Relaxed crystal structures

Sc2GaTe (R-3m), relaxed in r2SCAN+rVV10:
{"group": "R-3m", "cell": {"a": 3.859, "c": 21.39}, "sites": [["Ga", "3a", 0, 0, 0], ["Te", "3b", 0, 0, 0.5], ["Sc", "6c", 0, 0, 0.2556]]}

Ho2GaTe (Cmcm), relaxed in r2SCAN+rVV10:
{"group": "Cmcm", "cell": {"a": 4.311, "b": 22.969, "c": 4.112}, "sites": [["Ho", "4c", 0, 0.0612, 0.25], ["Ho", "4c", 0, 0.3341, 0.25], ["Ga", "4c", 0, 0.4622, 0.25], ["Te", "4c", 0, 0.1942, 0.25]]}
